Relaxed crystal structures

La3Pt8Bi (R3m), relaxed in r2SCAN:
{"group": "R3m", "cell": {"a": 5.562, "c": 26.916}, "sites": [["La", "3a", 0, 0, 0], ["La", "3a", 0, 0, 0.1303], ["La", "3a", 0, 0, 0.5184], ["Pt", "3a", 0, 0, 0.3185], ["Pt", "3a", 0, 0, 0.8197], ["Pt", "9b", 0.1632, 0.8368, 0.4056], ["Pt", "9b", 0.1689, 0.8311, 0.9007], ["Bi", "3a", 0, 0, 0.649]]}

KBaPt4 (F-43m), relaxed in r2SCAN:
{"group": "F-43m", "cell": {"a": 7.869}, "sites": [["K", "4a", 0, 0, 0], ["Ba", "4c", 0.25, 0.25, 0.25], ["Pt", "16e", 0.6253, 0.6253, 0.6253]]}

K2Pt4H (R3m), relaxed in r2SCAN:
{"group": "R3m", "cell": {"a": 5.574, "c": 13.6}, "sites": [["K", "3a", 0, 0, 0.004], ["K", "3a", 0, 0, 0.2444], ["Pt", "3a", 0, 0, 0.6234], ["Pt", "9b", 0.8269, 0.1731, 0.7875], ["H", "3a", 0, 0, 0.8319]]}

K4Ba4Pt15 (R3m), relaxed in r2SCAN:
{"group": "R3m", "cell": {"a": 11.013, "c": 13.956}, "sites": [["K", "3a", 0, 0, 0], ["K", "9b", 0.1713, 0.8287, 0.3283], ["Ba", "3a", 0, 0, 0.2397], ["Ba", "9b", 0.1596, 0.8404, 0.5808], ["Pt", "9b", 0.8327, 0.1673, 0.2876], ["Pt", "9b", 0.0811, 0.9189, 0.799], ["Pt", "9b", 0.9184, 0.0816, 0.4424], ["Pt", "18c", 0.4142, 0.0809, 0.4536]]}

K6Ba2Pt15 (R-3m), relaxed in r2SCAN:
{"group": "R-3m", "cell": {"a": 10.905, "c": 14.038}, "sites": [["Ba", "6c", 0, 0, 0.3772], ["K", "18h", 0.1549, 0.8451, 0.9606], ["Pt", "9e", 0.5, 0, 0], ["Pt", "18h", 0.0815, 0.9185, 0.1817], ["Pt", "18g", 0.2535, 0, 0.5]]}

Sc5Ti4Pt18 (F-43m), relaxed in r2SCAN:
{"group": "F-43m", "cell": {"a": 11.994}, "sites": [["Sc", "4a", 0, 0, 0], ["Sc", "16e", 0.342, 0.342, 0.342], ["Ti", "16e", 0.6614, 0.6614, 0.6614], ["Pt", "24f", 0.3295, 0, 0], ["Pt", "48h", 0.169, 0.169, 0.9972]]}

Y6Sc13Pt45 (R3m), relaxed in r2SCAN:
{"group": "R3m", "cell": {"a": 11.479, "c": 28.055}, "sites": [["Sc", "3a", 0, 0, 0.994], ["Y", "9b", 0.5005, 0.4995, 0.0048], ["Pt", "9b", 0.2497, 0.7503, 0.0034], ["Pt", "9b", 0.7534, 0.2466, 0.0047], ["Pt", "18c", 0.2417, -0.0042, 0.0056], ["Y", "3a", 0, 0, 0.2497], ["Sc", "9b", 0.4986, 0.5014, 0.2548], ["Pt", "9b", 0.2496, 0.7504, 0.2551], ["Pt", "9b", 0.7508, 0.2492, 0.2542], ["Pt", "18c", 0.252, 0.0004, 0.2528], ["Y", "3a", 0, 0, 0.506], ["Sc", "9b", 0.4956, 0.5044, 0.51], ["Pt", "9b", 0.2491, 0.7509, 0.5063], ["Pt", "9b", 0.7517, 0.2483, 0.4945], ["Pt", "18c", 0.2554, 0.0017, 0.5048], ["Y", "3a", 0, 0, 0.7546], ["Sc", "9b", 0.5135, 0.4865, 0.7538], ["Sc", "9b", 0.239, 0.761, 0.7506], ["Pt", "9b", 0.7503, 0.2497, 0.7548], ["Pt", "18c", 0.254, -0.0024, 0.7579]]}

Hf5Zr4Pt18 (F-43m), relaxed in r2SCAN:
{"group": "F-43m", "cell": {"a": 12.215}, "sites": [["Hf", "4a", 0, 0, 0], ["Hf", "16e", 0.3407, 0.3407, 0.3407], ["Zr", "16e", 0.6589, 0.6589, 0.6589], ["Pt", "24f", 0.3302, 0, 0], ["Pt", "48h", 0.1679, 0.1679, 0.0007]]}

La6Y13Pt45 (R3m), relaxed in r2SCAN:
{"group": "R3m", "cell": {"a": 11.875, "c": 29.194}, "sites": [["Y", "3a", 0, 0, 0.989], ["La", "9b", 0.5006, 0.4994, 0.0046], ["Pt", "9b", 0.2518, 0.7482, 0.0007], ["Pt", "9b", 0.7549, 0.2451, 0.005], ["Pt", "18c", 0.2406, -0.0105, 0.0008], ["La", "3a", 0, 0, 0.2465], ["Y", "9b", 0.4988, 0.5012, 0.2532], ["Pt", "9b", 0.25, 0.75, 0.2554], ["Pt", "9b", 0.7519, 0.2481, 0.2514], ["Pt", "18c", 0.2493, -0.0036, 0.2523], ["La", "3a", 0, 0, 0.5068], ["Y", "9b", 0.4974, 0.5026, 0.5095], ["Pt", "9b", 0.2492, 0.7508, 0.5062], ["Pt", "9b", 0.7508, 0.2492, 0.4917], ["Pt", "18c", 0.2577, 0.0055, 0.5044], ["La", "3a", 0, 0, 0.7544], ["Y", "9b", 0.5142, 0.4858, 0.7519], ["Y", "9b", 0.2307, 0.7693, 0.7452], ["Pt", "9b", 0.7488, 0.2512, 0.7548], ["Pt", "18c", 0.2571, 0.0074, 0.7599]]}

YSc12Zr6Pt45 (R3m), relaxed in r2SCAN:
{"group": "R3m", "cell": {"a": 11.413, "c": 27.854}, "sites": [["Y", "3a", 0, 0, 0.9956], ["Zr", "9b", 0.5004, 0.4996, 0.0043], ["Pt", "9b", 0.2514, 0.7486, 0.0027], ["Pt", "9b", 0.7507, 0.2493, 0.0061], ["Pt", "18c", 0.2491, -0.005, 0.0056], ["Zr", "3a", 0, 0, 0.2506], ["Sc", "9b", 0.4995, 0.5005, 0.2549], ["Pt", "9b", 0.2498, 0.7502, 0.2553], ["Pt", "9b", 0.753, 0.247, 0.253], ["Pt", "18c", 0.2464, -0.0023, 0.2537], ["Zr", "3a", 0, 0, 0.5061], ["Sc", "9b", 0.4958, 0.5042, 0.5097], ["Pt", "9b", 0.2503, 0.7497, 0.5045], ["Pt", "9b", 0.7516, 0.2484, 0.4975], ["Pt", "18c", 0.2512, 0.0007, 0.5046], ["Zr", "3a", 0, 0, 0.7554], ["Sc", "9b", 0.5127, 0.4873, 0.7542], ["Sc", "9b", 0.2381, 0.7619, 0.752], ["Pt", "9b", 0.7501, 0.2499, 0.7541], ["Pt", "18c", 0.2519, 0.0014, 0.7568]]}
